Relaxed structures from a DFT study of Te on O's site in Ga2O3 (C2/m)

They can include metastable forms and reference structures, such as a clean host or a free molecule. Learned potentials proposed many of the starting structures, and made any amorphous part.

A periodic cell (Ga68O101Te, charge +6), relaxed in HSE06:
170
Lattice="-3.3507 -4.5598 -11.2842 -1.3888 -12.1593 5.641 -10.8679 6.0797 -5.6454" pbc="T T T"
Ga -13.492 1.513 -15.267
O -13.059 -4.557 -13.486
O -12.999 -1.527 -13.511
O -13.047 1.515 -13.491
Ga -10.155 -3.024 -12.951
Ga -10.212 0.04 -12.954
O -9.21 -1.484 -12.672
O -9.161 -4.539 -12.606
Ga -13.443 -6.065 -12.379
Ga -13.405 -3.03 -12.365
Ga -13.37 -0.041 -12.36
O -11.484 -6.06 -11.674
O -5.366 -4.546 -11.686
O -11.499 -3.072 -11.643
O -11.522 0.002 -11.629
O -7.31 -6.096 -11.079
O -13.549 -7.6 -10.945
O -13.58 -4.617 -10.906
O -7.475 -3.088 -10.922
O -13.535 -1.555 -10.936
Ga -11.628 -7.553 -10.462
Ga -11.728 -4.525 -10.359
Ga -5.455 -6.083 -10.301
Ga -5.594 -3.076 -10.252
Ga -11.674 -1.594 -10.21
Ga -11.692 1.349 -10.146
O -9.7 -7.572 -9.868
O -3.593 -6.086 -9.938
O -9.772 -1.584 -9.892
O -9.81 1.482 -9.92
Ga -8.572 -9.065 -9.769
Ga -8.481 -6.124 -9.775
O -9.876 -10.451 -9.707
O -9.747 -4.709 -9.739
Ga -8.755 -3.074 -9.567
Ga -8.814 -0.04 -9.597
O -11.998 -12.084 -9.125
O -5.965 -7.572 -9.109
O -11.924 -6.133 -9.09
O -5.943 -4.621 -9.107
O -11.996 -3.14 -9.059
O -5.951 -1.578 -9.09
O -12.042 2.923 -9.057
O -12.048 -0.113 -9.03
O -12.1 -8.688 -8.765
Ga -10.354 -5.826 -8.132
Ga -10.475 -9.289 -8.024
O -8.543 -9.1 -7.889
O -8.464 -6.089 -7.887
O -8.317 -12.148 -7.82
O -8.284 -3.047 -7.8
O -8.314 -0.023 -7.84
Ga -5.391 -7.588 -7.353
Te -12.598 -7.39 -7.364
Ga -5.496 -13.632 -7.255
Ga -5.433 -10.61 -7.303
Ga -5.441 -4.592 -7.34
Ga -11.595 -3.104 -7.261
Ga -5.577 -1.584 -7.321
Ga -11.543 -0.069 -7.264
Ga -11.502 2.99 -7.28
O -10.541 -7.546 -7.135
O -10.579 4.564 -7.109
O -4.473 -12.14 -6.99
O -4.43 -9.104 -7.025
O -4.408 -6.077 -7.035
O -4.478 -3.043 -7.041
O -10.585 -1.593 -6.977
O -10.561 1.461 -7.019
O -10.536 -10.676 -6.912
O -10.52 -4.552 -6.888
Ga -8.704 -13.685 -6.668
Ga -2.643 -3.157 -6.657
Ga -8.688 -1.507 -6.66
Ga -8.671 1.508 -6.711
Ga -8.62 -10.744 -6.553
Ga -8.569 -7.587 -6.539
Ga -8.6 -4.442 -6.517
O -12.977 -8.827 -6.125
O -6.815 -13.679 -5.967
O -6.778 -10.605 -6.006
O -6.737 -7.602 -6.045
O -6.748 -4.594 -5.997
O -6.812 -1.541 -5.964
O -6.823 1.547 -6
O -8.835 -9.099 -5.302
O -8.813 -6.08 -5.267
O -2.647 -4.528 -5.27
O -2.695 -1.38 -5.339
O -8.841 -0.004 -5.272
O -8.818 3.086 -5.325
O -8.841 -12.191 -5.238
O -8.813 -3.028 -5.197
Ga -6.89 -9.138 -4.592
Ga -6.881 -6.069 -4.572
Ga -6.973 0.017 -4.595
Ga -6.964 3.027 -4.596
Ga -6.975 -12.199 -4.543
Ga -6.917 -3.008 -4.544
Ga -13.145 -7.713 -4.385
O -11.219 -7.593 -4.387
O -5.062 -15.248 -4.288
O -4.984 -6.097 -4.278
O -11.212 -4.536 -4.28
O -4.993 -3.022 -4.308
O -5.044 0.063 -4.319
O -11.137 1.539 -4.263
Ga -4.135 -13.709 -4.157
O -5.071 -12.17 -4.248
O -4.995 -9.153 -4.245
O -11.2 -1.504 -4.231
Ga -10.226 -9.137 -4.052
Ga -4.008 -7.627 -3.998
Ga -10.227 -6.071 -4.024
Ga -4.037 -4.559 -4.008
Ga -10.204 -3.019 -3.96
Ga -4.091 -1.463 -4.024
Ga -10.174 0.002 -3.977
Ga -10.118 3.038 -3.996
Ga -4.04 -10.679 -3.943
O -7.329 -10.634 -3.472
O -7.224 -7.604 -3.467
O -7.22 -4.556 -3.422
O -7.24 -1.494 -3.42
O -7.283 1.535 -3.433
O -3.611 -13.708 -2.314
O -9.752 -9.142 -2.279
O -3.554 -4.583 -2.252
O -3.519 -1.488 -2.296
O -3.582 -7.639 -2.205
O -9.75 -6.073 -2.245
O -9.699 -3.042 -2.197
O -3.573 1.558 -2.216
O -3.594 -10.759 -2.132
Ga -6.949 -10.604 -1.699
Ga -6.741 -7.618 -1.71
Ga -6.756 -4.553 -1.665
Ga -6.761 -1.499 -1.675
O -6.029 -12.179 -1.435
O -5.827 -9.173 -1.377
O -11.998 -4.518 -1.414
O -5.825 -6.084 -1.276
O -5.789 -3.027 -1.339
Ga -10.062 -7.637 -1.153
Ga -3.831 -3.033 -1.183
Ga -3.881 -6.1 -1.093
Ga -10.102 -4.561 -1.099
Ga -3.884 0.026 -1.113
Ga -3.928 -9.116 -1.04
Ga -4.304 -12.04 -0.934
O -8.149 -7.617 -0.465
O -1.983 -3.047 -0.386
O -2.08 -9.167 -0.325
O -2.029 -6.102 -0.348
O -8.115 -4.567 -0.308
O -10.191 -6.01 0.349
O -3.993 -4.542 0.255
O -4.081 -10.657 0.406
O -4.131 -7.552 0.389
Ga -8.327 -6.222 0.795
Ga -2.137 -4.533 1.023
Ga -2.24 -7.512 1.085
Ga -2.24 -10.461 1.202
O -6.439 -9.039 1.354
Ga -5.491 -10.568 1.684
Ga -5.446 -7.54 1.712
O -2.497 -12.134 2.119
O -2.602 -5.994 2.22
O -2.631 -9.008 2.266
Ga -2.074 -12.139 3.957

A periodic cell (Ga68O101Te, charge +5, net moment 1 μB), relaxed in HSE06:
170
Lattice="-3.3507 -4.5598 -11.2842 -1.3888 -12.1593 5.641 -10.8679 6.0797 -5.6454" pbc="T T T"
Ga -13.476 1.522 -15.273
O -13.063 -4.556 -13.486
O -13.006 -1.527 -13.499
O -13.049 1.532 -13.486
Ga -10.152 -3.029 -12.955
Ga -10.207 0.03 -12.951
O -9.204 -1.493 -12.66
O -9.156 -4.546 -12.615
Ga -13.436 -6.072 -12.373
Ga -13.407 -3.035 -12.355
Ga -13.365 -0.033 -12.358
O -11.489 -6.082 -11.688
O -5.348 -4.537 -11.674
O -11.494 -3.08 -11.644
O -11.52 0.006 -11.622
O -7.289 -6.088 -11.081
O -13.555 -7.595 -10.941
O -13.585 -4.604 -10.912
O -7.462 -3.084 -10.924
O -13.534 -1.554 -10.933
Ga -11.622 -7.617 -10.455
Ga -11.721 -4.553 -10.366
Ga -5.442 -6.078 -10.296
Ga -5.579 -3.067 -10.251
Ga -11.67 -1.602 -10.211
Ga -11.691 1.35 -10.133
O -9.667 -7.562 -9.897
O -3.586 -6.08 -9.92
O -9.766 -1.58 -9.892
O -9.808 1.489 -9.912
O -9.76 -10.561 -9.822
Ga -8.615 -9.107 -9.78
Ga -8.46 -6.134 -9.778
O -9.717 -4.709 -9.757
Ga -8.75 -3.076 -9.576
Ga -8.807 -0.035 -9.601
O -11.895 -9.071 -9.177
O -12.015 -12.102 -9.101
O -5.959 -7.563 -9.101
O -11.904 -6.12 -9.141
O -5.937 -4.613 -9.108
O -11.987 -3.147 -9.07
O -5.949 -1.569 -9.092
O -12.04 -0.118 -9.028
O -12.042 2.916 -9.036
Ga -10.357 -5.858 -8.167
Ga -10.559 -9.238 -7.968
O -8.602 -9.103 -7.886
O -8.464 -6.099 -7.889
O -8.302 -12.167 -7.826
O -8.281 -3.043 -7.808
O -8.316 -0.016 -7.839
Ga -5.478 -13.634 -7.255
Ga -5.437 -10.609 -7.302
Ga -5.39 -7.584 -7.345
Ga -5.442 -4.59 -7.341
Ga -11.591 -3.118 -7.274
Ga -5.581 -1.575 -7.321
Ga -11.54 -0.073 -7.262
Ga -11.489 2.991 -7.263
Te -12.68 -7.233 -7.203
O -10.568 -7.527 -7.111
O -10.571 4.563 -7.099
O -4.472 -12.133 -6.991
O -4.433 -9.102 -7.025
O -4.405 -6.072 -7.032
O -4.492 -3.04 -7.029
O -10.585 -1.601 -6.984
O -10.556 1.456 -7.015
O -10.537 -10.68 -6.917
O -10.517 -4.571 -6.921
Ga -8.694 -13.686 -6.67
Ga -8.69 -1.506 -6.667
Ga -8.667 1.522 -6.702
Ga -8.628 -10.742 -6.587
Ga -2.654 -3.143 -6.65
Ga -8.581 -7.593 -6.541
Ga -8.607 -4.452 -6.537
O -13.003 -8.79 -6.091
O -6.802 -13.679 -5.967
O -6.788 -10.598 -6.013
O -6.745 -7.604 -6.045
O -6.757 -4.601 -6.014
O -6.82 -1.54 -5.966
O -6.826 1.558 -5.996
O -8.842 -9.094 -5.289
O -8.82 -6.084 -5.274
O -2.645 -4.524 -5.265
O -2.733 -1.386 -5.291
O -8.845 -0.003 -5.271
O -8.823 3.078 -5.316
O -8.838 -12.185 -5.244
O -8.824 -3.031 -5.215
Ga -6.973 -12.191 -4.552
Ga -6.905 -9.129 -4.584
Ga -6.889 -6.073 -4.576
Ga -6.929 -3.005 -4.558
Ga -6.982 0.03 -4.589
Ga -6.957 3.066 -4.592
O -11.238 -7.598 -4.373
O -5.049 -15.231 -4.26
O -5.069 -12.164 -4.251
O -5.005 -9.146 -4.252
Ga -13.176 -7.703 -4.343
O -4.985 -6.095 -4.293
O -11.215 -4.542 -4.302
O -5.009 -3.034 -4.303
O -5.059 0.055 -4.305
O -11.143 1.543 -4.257
O -11.201 -1.497 -4.249
Ga -4.113 -13.694 -4.125
Ga -10.226 -9.126 -4.028
Ga -4.012 -7.624 -3.998
Ga -10.235 -6.078 -4.034
Ga -4.039 -4.561 -4.005
Ga -10.216 -3.02 -3.979
Ga -4.12 -1.474 -3.998
Ga -10.177 0.006 -3.974
Ga -10.114 3.039 -3.986
Ga -4.045 -10.669 -3.947
O -7.33 -10.631 -3.471
O -7.23 -7.597 -3.454
O -7.227 -4.552 -3.455
O -7.245 -1.494 -3.424
O -7.287 1.547 -3.433
O -9.745 -9.123 -2.258
O -9.754 -6.079 -2.268
O -3.531 -4.581 -2.256
O -3.508 -1.492 -2.286
O -3.691 -13.655 -2.238
O -3.556 -7.638 -2.217
O -9.726 -3.028 -2.221
O -3.563 1.548 -2.21
O -3.622 -10.748 -2.132
Ga -6.955 -10.582 -1.696
Ga -6.776 -7.592 -1.675
Ga -6.745 -4.55 -1.703
Ga -6.765 -1.507 -1.675
O -6.053 -12.163 -1.418
O -5.838 -9.149 -1.378
O -11.978 -4.513 -1.41
O -5.768 -3.026 -1.371
O -5.792 -6.076 -1.345
Ga -3.824 -3.04 -1.172
Ga -10.042 -7.603 -1.108
Ga -3.873 -6.099 -1.1
Ga -10.062 -4.564 -1.122
Ga -3.876 0.023 -1.105
Ga -3.93 -9.107 -1.047
Ga -4.331 -12.038 -0.91
O -8.153 -7.567 -0.406
O -8.131 -4.55 -0.449
O -1.973 -3.046 -0.374
O -2.072 -9.189 -0.338
O -2.025 -6.099 -0.349
O -10.212 -6.036 0.315
O -3.991 -4.537 0.263
O -4.088 -10.659 0.415
O -4.096 -7.588 0.363
Ga -8.34 -6.098 0.929
Ga -2.148 -4.529 1.031
Ga -2.235 -7.517 1.078
Ga -2.243 -10.471 1.19
O -6.431 -9.064 1.359
Ga -5.494 -10.586 1.695
Ga -5.418 -7.571 1.689
O -2.503 -12.123 2.146
O -2.605 -5.999 2.219
O -2.613 -9.014 2.262
Ga -2.051 -12.132 3.974

A periodic cell (Ga68O101Te, charge +6), relaxed in HSE06:
170
Lattice="-3.3507 -4.5598 -11.2842 -1.3888 -12.1593 5.641 -10.8679 6.0797 -5.6454" pbc="T T T"
Ga -13.386 1.57 -15.222
O -13.015 -4.581 -13.468
O -12.98 -1.55 -13.46
O -13.016 1.532 -13.45
Ga -10.208 -3.055 -12.907
Ga -10.144 -0.011 -12.94
O -9.264 -4.69 -12.597
O -9.186 -1.557 -12.609
Ga -13.496 -6.076 -12.308
Ga -13.388 -3.041 -12.317
Ga -13.31 -0.015 -12.32
O -11.423 -6.119 -11.679
O -5.361 -4.602 -11.625
O -11.526 -3.048 -11.603
O -11.465 -0.017 -11.62
O -7.43 -3.154 -10.964
O -13.612 -7.587 -10.93
Ga -9.552 -6.141 -10.944
O -13.611 -4.591 -10.935
O -13.56 -1.536 -10.934
O -7.633 -5.925 -10.653
Ga -5.124 -6.121 -10.479
Ga -5.519 -2.961 -10.373
Ga -11.644 -10.651 -10.246
Ga -11.809 -7.68 -10.152
Ga -11.677 -1.518 -10.227
Ga -11.653 1.512 -10.237
Ga -11.843 -4.509 -10.142
O -9.951 -4.64 -9.963
O -9.756 1.475 -9.876
O -9.855 -7.567 -9.845
O -3.457 -6.078 -9.824
Ga -8.87 -3.178 -9.779
O -9.738 -1.602 -9.802
Ga -8.8 -9.058 -9.611
Ga -8.76 -0.048 -9.599
O -12.002 -12.153 -9.069
O -12.128 -6.104 -9.093
O -5.945 -1.583 -9.128
O -12.015 -0.006 -9.083
O -12.018 3.043 -9.086
O -12.076 -9.176 -9.044
O -6.006 -7.308 -9.035
O -5.879 -4.781 -8.964
O -12.102 -2.997 -9.046
Te -7.473 -5.827 -8.768
O -8.163 -3.973 -8.195
O -8.305 -12.154 -7.881
O -8.322 -9.07 -7.831
O -8.323 0.011 -7.811
Ga -5.449 -1.518 -7.368
Ga -11.492 3.029 -7.357
Ga -5.494 -10.627 -7.329
Ga -11.547 -9.138 -7.293
Ga -11.611 -6.1 -7.339
Ga -11.612 -3.022 -7.296
Ga -11.542 -0.007 -7.328
Ga -5.363 -7.607 -7.229
O -4.494 -12.139 -7.057
O -4.441 -9.136 -7.074
O -10.542 -7.582 -7.061
O -10.613 -4.566 -7.085
Ga -5.249 -4.554 -7.101
O -10.546 -10.644 -7.003
O -4.357 -6.109 -6.984
O -4.408 -2.996 -7.006
O -10.532 -1.544 -7.04
O -10.57 1.511 -6.975
O -10.584 4.565 -6.946
Ga -8.676 -13.649 -6.749
Ga -8.655 -10.677 -6.714
Ga -2.474 -3.02 -6.673
Ga -8.651 1.581 -6.685
Ga -8.757 -7.784 -6.476
Ga -8.735 -1.3 -6.496
Ga -8.871 -4.46 -6.436
O -6.799 -13.704 -6.059
O -6.84 -7.488 -6.1
O -6.842 -1.616 -6.135
O -6.807 -10.622 -6.007
O -12.865 -9.108 -5.988
O -12.904 -6.079 -6.014
O -6.781 -4.599 -6.027
O -6.757 1.509 -5.992
O -8.872 -6.065 -5.382
O -8.834 -12.198 -5.292
O -2.669 -4.557 -5.288
O -8.886 -2.972 -5.334
O -2.681 -1.519 -5.268
O -8.774 3.038 -5.274
O -8.83 -9.163 -5.204
O -8.858 0.1 -5.22
Ga -6.871 -3.051 -4.702
Ga -6.981 -12.159 -4.603
Ga -13.055 -7.595 -4.617
Ga -6.904 -6.074 -4.583
Ga -6.9 0.102 -4.633
Ga -6.906 3.068 -4.577
Ga -6.948 -9.165 -4.521
O -5.086 -12.186 -4.296
O -5.052 -9.118 -4.333
O -11.14 -7.61 -4.288
O -5.014 -6.085 -4.304
O -11.133 -4.535 -4.318
O -11.181 -1.472 -4.295
O -5.067 -15.252 -4.235
O -5.006 -3.046 -4.236
O -5.023 -0.017 -4.225
O -11.213 1.593 -4.218
Ga -4.094 -13.689 -3.972
Ga -4.112 -10.661 -3.989
Ga -4.031 -7.619 -4.003
Ga -10.205 -6.076 -3.973
Ga -4.002 -4.585 -4.014
Ga -4.005 -1.523 -3.978
Ga -10.207 -9.151 -3.932
Ga -10.228 -2.991 -3.944
Ga -10.23 0.049 -3.927
Ga -10.036 3.002 -3.938
O -7.359 -1.506 -3.68
O -7.292 -7.579 -3.471
O -7.272 -4.503 -3.462
O -7.307 -10.672 -3.417
O -7.243 1.523 -3.405
O -3.585 1.535 -2.253
O -3.582 -13.682 -2.215
O -3.611 -10.653 -2.235
O -9.712 -9.086 -2.183
O -3.598 -7.625 -2.233
O -9.712 -6.058 -2.222
O -3.583 -4.606 -2.232
O -9.68 -2.99 -2.203
O -3.615 -1.533 -2.126
Ga -7.077 -1.495 -1.968
Ga -6.808 -10.642 -1.654
Ga -6.826 -7.572 -1.678
Ga -6.856 -4.516 -1.658
O -5.856 -12.181 -1.369
O -5.849 -9.102 -1.409
O -5.848 -6.027 -1.403
O -11.958 -4.53 -1.373
O -5.899 -2.882 -1.281
Ga -3.894 -3.143 -1.158
Ga -3.911 0.074 -1.158
Ga -3.934 -12.165 -1.065
Ga -3.943 -9.14 -1.081
Ga -3.948 -6.145 -1.097
Ga -10.042 -4.545 -1.058
Ga -10.025 -7.566 -1.03
O -2.057 -9.109 -0.364
O -8.146 -7.576 -0.364
O -2.047 -6.068 -0.403
O -8.174 -4.53 -0.355
O -2.021 -3.02 -0.373
O -4.094 -10.644 0.323
O -4.097 -7.568 0.326
O -10.184 -6.052 0.342
O -4.085 -4.42 0.362
Ga -2.201 -4.639 0.94
Ga -2.21 -10.64 1.012
Ga -2.236 -7.608 1.032
O -6.403 -9.099 1.359
O -6.394 -6.033 1.366
Ga -5.428 -10.624 1.602
Ga -5.426 -7.568 1.629
O -2.529 -12.154 2.195
O -2.552 -9.124 2.172
O -2.588 -6.042 2.17
Ga -2.018 -12.14 3.936
Ga -2.098 -9.111 3.934

A periodic cell (Ga68O101Te, charge +4), relaxed in HSE06:
170
Lattice="-3.3507 -4.5598 -11.2842 -1.3888 -12.1593 5.641 -10.8679 6.0797 -5.6454" pbc="T T T"
Ga -13.488 -1.517 -15.252
Ga -13.496 1.529 -15.254
O -13.057 -4.556 -13.478
O -13.048 -1.519 -13.489
O -13.063 1.515 -13.485
Ga -10.184 -3.055 -12.919
Ga -10.145 -0.004 -12.933
O -9.227 -4.65 -12.673
O -9.183 -1.546 -12.615
Ga -13.468 -6.07 -12.31
Ga -13.416 -3.021 -12.336
Ga -13.353 -0.008 -12.324
O -11.519 -6.1 -11.668
O -5.333 -4.566 -11.646
O -11.542 -3.028 -11.649
O -11.483 -0.015 -11.635
O -7.376 -6.102 -11.241
O -7.428 -3.149 -10.954
O -13.617 -7.603 -10.927
O -13.619 -4.571 -10.94
O -13.566 -1.528 -10.931
Ga -9.172 -6.146 -10.761
Ga -5.384 -6.125 -10.462
Ga -5.558 -2.978 -10.365
Ga -11.65 1.499 -10.252
Ga -11.665 -10.634 -10.22
Ga -11.767 -7.639 -10.204
Ga -11.8 -4.551 -10.229
Ga -11.672 -1.538 -10.244
O -9.91 -4.612 -10.087
O -9.829 -7.607 -9.912
O -3.622 -6.081 -9.875
O -9.751 1.464 -9.883
O -9.738 -1.602 -9.826
Ga -8.836 -3.17 -9.736
Ga -8.76 -9.082 -9.605
Ga -8.757 -0.058 -9.598
O -12.007 -12.145 -9.057
O -12.042 -9.135 -9.052
O -12.088 -6.095 -9.097
O -12.054 -3.04 -9.076
O -5.955 -1.565 -9.122
O -12.011 -0.024 -9.092
O -11.98 3.024 -9.103
O -6.128 -7.322 -8.999
O -5.969 -4.746 -8.938
Te -7.622 -5.766 -8.531
O -8.214 -3.787 -8.059
O -8.308 -12.167 -7.867
O -8.312 -9.072 -7.814
O -8.319 -0.006 -7.811
Ga -5.465 -1.515 -7.36
Ga -11.486 3.018 -7.353
Ga -5.482 -10.625 -7.327
Ga -11.518 -9.121 -7.303
Ga -11.589 -6.101 -7.344
Ga -11.59 -3.053 -7.317
Ga -11.54 -0.027 -7.335
Ga -5.432 -7.588 -7.241
O -4.484 -12.141 -7.05
O -4.471 -9.109 -7.068
O -10.505 -7.571 -7.06
O -10.58 -4.586 -7.06
Ga -5.319 -4.542 -7.107
O -10.541 -10.641 -7
O -4.412 -6.096 -6.96
O -4.425 -2.998 -7.017
O -10.525 -1.563 -7.048
O -10.559 1.489 -6.993
O -10.564 4.556 -6.993
Ga -8.675 -13.681 -6.734
Ga -8.649 -10.68 -6.699
Ga -2.476 -3.028 -6.715
Ga -8.653 1.57 -6.682
Ga -8.713 -7.756 -6.458
Ga -8.727 -1.326 -6.497
Ga -8.842 -4.458 -6.349
O -6.798 -13.697 -6.051
O -6.839 -1.58 -6.091
O -6.797 -10.635 -6.004
O -12.86 -9.119 -6.018
O -6.805 -7.589 -5.963
O -12.892 -6.084 -6.03
O -6.777 1.519 -5.995
O -6.775 -4.542 -5.918
O -8.832 -12.194 -5.286
O -8.853 -6.07 -5.295
O -2.672 -4.554 -5.294
O -8.889 -2.949 -5.273
O -2.66 -1.521 -5.341
O -8.816 3.049 -5.263
O -8.834 -9.166 -5.203
O -8.863 0.087 -5.221
Ga -6.974 -12.151 -4.6
Ga -13.052 -7.608 -4.625
Ga -6.883 -3.032 -4.621
Ga -6.919 0.088 -4.61
Ga -6.932 3.071 -4.566
Ga -6.928 -9.132 -4.531
Ga -6.905 -6.064 -4.514
O -5.077 -12.181 -4.292
O -5.034 -9.117 -4.29
O -11.134 -7.62 -4.301
O -5.011 -6.076 -4.263
O -11.129 -4.542 -4.318
O -5.007 -3.041 -4.272
O -11.185 -1.473 -4.298
O -5.033 0.005 -4.3
O -5.102 -15.241 -4.236
O -11.236 1.58 -4.227
Ga -4.017 -1.507 -4.099
Ga -4.099 -13.7 -3.991
Ga -4.092 -10.66 -3.986
Ga -4.025 -7.609 -3.984
Ga -4.002 -4.566 -4.006
Ga -10.203 -9.16 -3.932
Ga -10.215 -6.086 -3.941
Ga -10.245 -2.99 -3.923
Ga -10.239 0.054 -3.936
O -7.342 -1.492 -3.59
O -7.296 -10.653 -3.421
O -7.297 -7.58 -3.415
O -7.283 -4.505 -3.405
O -7.259 1.538 -3.413
O -3.468 -1.52 -2.365
O -3.585 1.519 -2.254
O -3.575 -13.684 -2.244
O -3.6 -10.646 -2.228
O -9.713 -9.097 -2.18
O -3.596 -7.602 -2.21
O -9.723 -6.064 -2.195
O -3.589 -4.568 -2.225
O -9.705 -3.006 -2.193
Ga -7.031 -1.49 -1.851
Ga -6.817 -10.64 -1.652
Ga -6.826 -7.577 -1.637
Ga -6.837 -4.508 -1.618
O -5.852 -12.178 -1.39
O -5.847 -9.109 -1.38
O -5.85 -6.035 -1.37
O -11.961 -4.535 -1.378
O -5.893 -2.9 -1.305
Ga -3.849 -3.024 -1.214
Ga -3.869 -0.022 -1.218
Ga -3.921 -12.168 -1.087
Ga -3.936 -9.128 -1.071
Ga -3.952 -6.097 -1.065
Ga -10.037 -7.575 -1.017
Ga -10.056 -4.547 -1.037
O -2.04 -9.121 -0.377
O -2.033 -6.094 -0.406
O -1.975 -3.077 -0.383
O -8.162 -7.579 -0.339
O -8.189 -4.547 -0.346
O -4.085 -10.648 0.329
O -4.095 -7.587 0.342
O -10.219 -6.067 0.37
O -4.078 -4.509 0.352
Ga -2.216 -4.644 0.922
Ga -2.201 -10.646 1.007
Ga -2.234 -7.611 1.031
O -6.415 -9.1 1.367
O -6.4 -6.042 1.39
Ga -5.43 -10.622 1.604
Ga -5.43 -7.576 1.644
O -2.489 -12.159 2.179
O -2.534 -9.13 2.173
O -2.58 -6.054 2.174
Ga -2.023 -12.151 3.94
Ga -2.097 -9.112 3.944

A periodic cell (Ga68O101Te, charge +3, net moment 1 μB), relaxed in HSE06:
170
Lattice="-3.3507 -4.5598 -11.2842 -1.3888 -12.1593 5.641 -10.8679 6.0797 -5.6454" pbc="T T T"
Ga -13.509 -1.518 -15.256
Ga -13.509 1.529 -15.256
O -13.044 -4.568 -13.495
O -13.063 -1.515 -13.489
O -13.058 1.525 -13.487
Ga -10.173 -3.073 -12.925
Ga -10.163 -0.021 -12.94
O -9.237 -4.678 -12.611
O -9.188 -1.553 -12.647
Ga -13.47 -6.063 -12.313
Ga -13.388 -3.033 -12.347
Ga -13.361 0.01 -12.325
O -5.347 -4.545 -11.689
O -11.45 -6.073 -11.635
O -11.529 -3.043 -11.647
O -11.501 -0.01 -11.644
O -7.403 -6.076 -11.2
O -13.598 -7.583 -10.928
O -13.59 -4.576 -10.941
O -7.449 -3.094 -10.941
O -13.571 -1.53 -10.936
Ga -9.241 -6.094 -10.82
Ga -5.448 -6.005 -10.395
Ga -5.578 -3.006 -10.271
Ga -11.681 -10.655 -10.225
Ga -11.777 -7.646 -10.194
Ga -11.759 -4.534 -10.205
Ga -11.669 -1.527 -10.247
Ga -11.675 1.517 -10.239
O -9.859 -7.625 -9.982
O -9.845 -4.586 -9.951
O -3.65 -6.082 -9.863
O -9.761 -1.562 -9.896
O -9.777 1.496 -9.9
Ga -8.794 -9.101 -9.614
Ga -8.787 -3.103 -9.625
Ga -8.785 -0.028 -9.637
O -12.024 -12.166 -9.064
O -12.052 -9.152 -9.055
O -12.073 -6.088 -9.087
O -5.916 -4.586 -9.078
O -12.052 -3.031 -9.065
O -5.92 -1.521 -9.098
O -12.032 -0.011 -9.097
O -11.998 3.041 -9.076
O -6.179 -7.233 -8.818
Te -7.84 -6.199 -8.474
O -8.311 -12.189 -7.861
O -8.328 0.014 -7.863
O -8.343 -9.125 -7.82
O -8.353 -3.088 -7.827
Ga -5.46 -13.671 -7.316
Ga -5.482 -10.623 -7.334
Ga -11.552 -9.145 -7.295
Ga -11.579 -6.099 -7.328
Ga -5.385 -4.521 -7.279
Ga -11.555 -3.058 -7.306
Ga -5.435 -1.497 -7.337
Ga -11.543 -0.024 -7.345
Ga -11.522 3.041 -7.315
O -4.45 -9.117 -7.064
Ga -5.368 -7.574 -7.098
O -10.529 -4.601 -7.07
O -4.486 -12.138 -7.044
O -10.561 -10.659 -7.003
O -10.55 -7.601 -7.045
O -4.415 -6.041 -6.961
O -4.433 -3.006 -7.018
O -10.569 -1.539 -7.014
O -10.593 1.505 -6.988
O -10.571 4.565 -6.984
Ga -8.679 -13.701 -6.699
Ga -8.659 -10.699 -6.698
Ga -2.504 -3.026 -6.706
Ga -8.664 -1.482 -6.723
Ga -8.676 1.525 -6.684
Ga -8.736 -7.747 -6.457
Ga -8.74 -4.411 -6.446
O -6.788 -1.521 -6.055
O -6.797 -13.698 -6.021
O -6.794 -10.631 -6.008
O -12.885 -9.118 -6.003
O -12.89 -6.075 -6.022
O -6.777 -4.545 -5.991
O -6.779 1.528 -6.007
O -6.78 -7.61 -5.903
O -8.833 -12.176 -5.293
O -8.837 -6.059 -5.282
O -2.681 -4.546 -5.28
O -2.67 -1.515 -5.328
O -8.857 0.036 -5.301
O -8.83 3.035 -5.259
O -8.841 -9.158 -5.2
O -8.852 -2.99 -5.227
Ga -6.941 0.045 -4.673
Ga -6.958 -12.154 -4.604
Ga -13.06 -7.602 -4.611
Ga -6.899 -3.033 -4.64
Ga -6.946 3.04 -4.567
Ga -6.928 -9.132 -4.52
Ga -6.925 -6.075 -4.513
O -5.065 -15.218 -4.267
O -5.054 -12.166 -4.292
O -5.019 -9.116 -4.287
O -11.142 -7.602 -4.292
O -5.018 -6.086 -4.256
O -11.139 -4.534 -4.297
O -5.024 -3.039 -4.27
O -11.185 -1.487 -4.268
O -5.045 -0.003 -4.28
O -11.225 1.553 -4.222
Ga -4.027 -1.511 -4.079
Ga -4.085 -13.688 -3.987
Ga -4.066 -10.653 -3.986
Ga -4.015 -7.607 -3.971
Ga -10.198 -6.07 -3.957
Ga -4.027 -4.563 -4.005
Ga -10.184 0.026 -3.985
Ga -10.212 -9.142 -3.926
Ga -10.209 -2.997 -3.929
O -7.364 -1.5 -3.593
O -7.281 -10.649 -3.423
O -7.301 -7.588 -3.392
O -7.257 -4.517 -3.416
O -7.261 1.496 -3.421
O -3.484 -1.528 -2.341
O -3.573 -13.679 -2.234
O -3.583 -10.639 -2.224
O -9.733 -9.114 -2.173
O -3.59 -7.602 -2.201
O -9.727 -6.071 -2.199
O -3.602 -4.558 -2.212
O -9.681 -2.997 -2.181
O -3.607 1.515 -2.249
Ga -7.036 -1.503 -1.875
Ga -6.814 -10.63 -1.652
Ga -6.826 -7.58 -1.621
Ga -6.837 -4.513 -1.623
O -5.831 -12.153 -1.377
O -5.835 -9.105 -1.378
O -5.849 -6.037 -1.355
O -11.948 -4.526 -1.388
O -5.893 -2.907 -1.327
Ga -3.86 -3.017 -1.171
Ga -3.854 -0.014 -1.195
Ga -3.911 -12.159 -1.078
Ga -3.924 -9.13 -1.06
Ga -3.955 -6.099 -1.066
Ga -10.043 -7.59 -1.022
Ga -10.051 -4.552 -1.046
O -2.027 -9.131 -0.37
O -2.045 -6.1 -0.418
O -8.195 -4.563 -0.357
O -8.172 -7.591 -0.34
O -1.994 -3.043 -0.302
O -4.085 -10.642 0.339
O -4.09 -7.589 0.351
O -10.226 -6.078 0.368
O -4.071 -4.493 0.38
Ga -2.182 -4.684 0.881
Ga -2.198 -10.641 1.023
Ga -2.223 -7.628 1.045
O -6.424 -9.11 1.356
O -6.414 -6.068 1.381
Ga -5.443 -10.632 1.608
Ga -5.432 -7.596 1.653
O -2.504 -12.154 2.183
O -2.551 -9.131 2.193
O -2.574 -6.053 2.168
Ga -2.021 -12.14 3.941
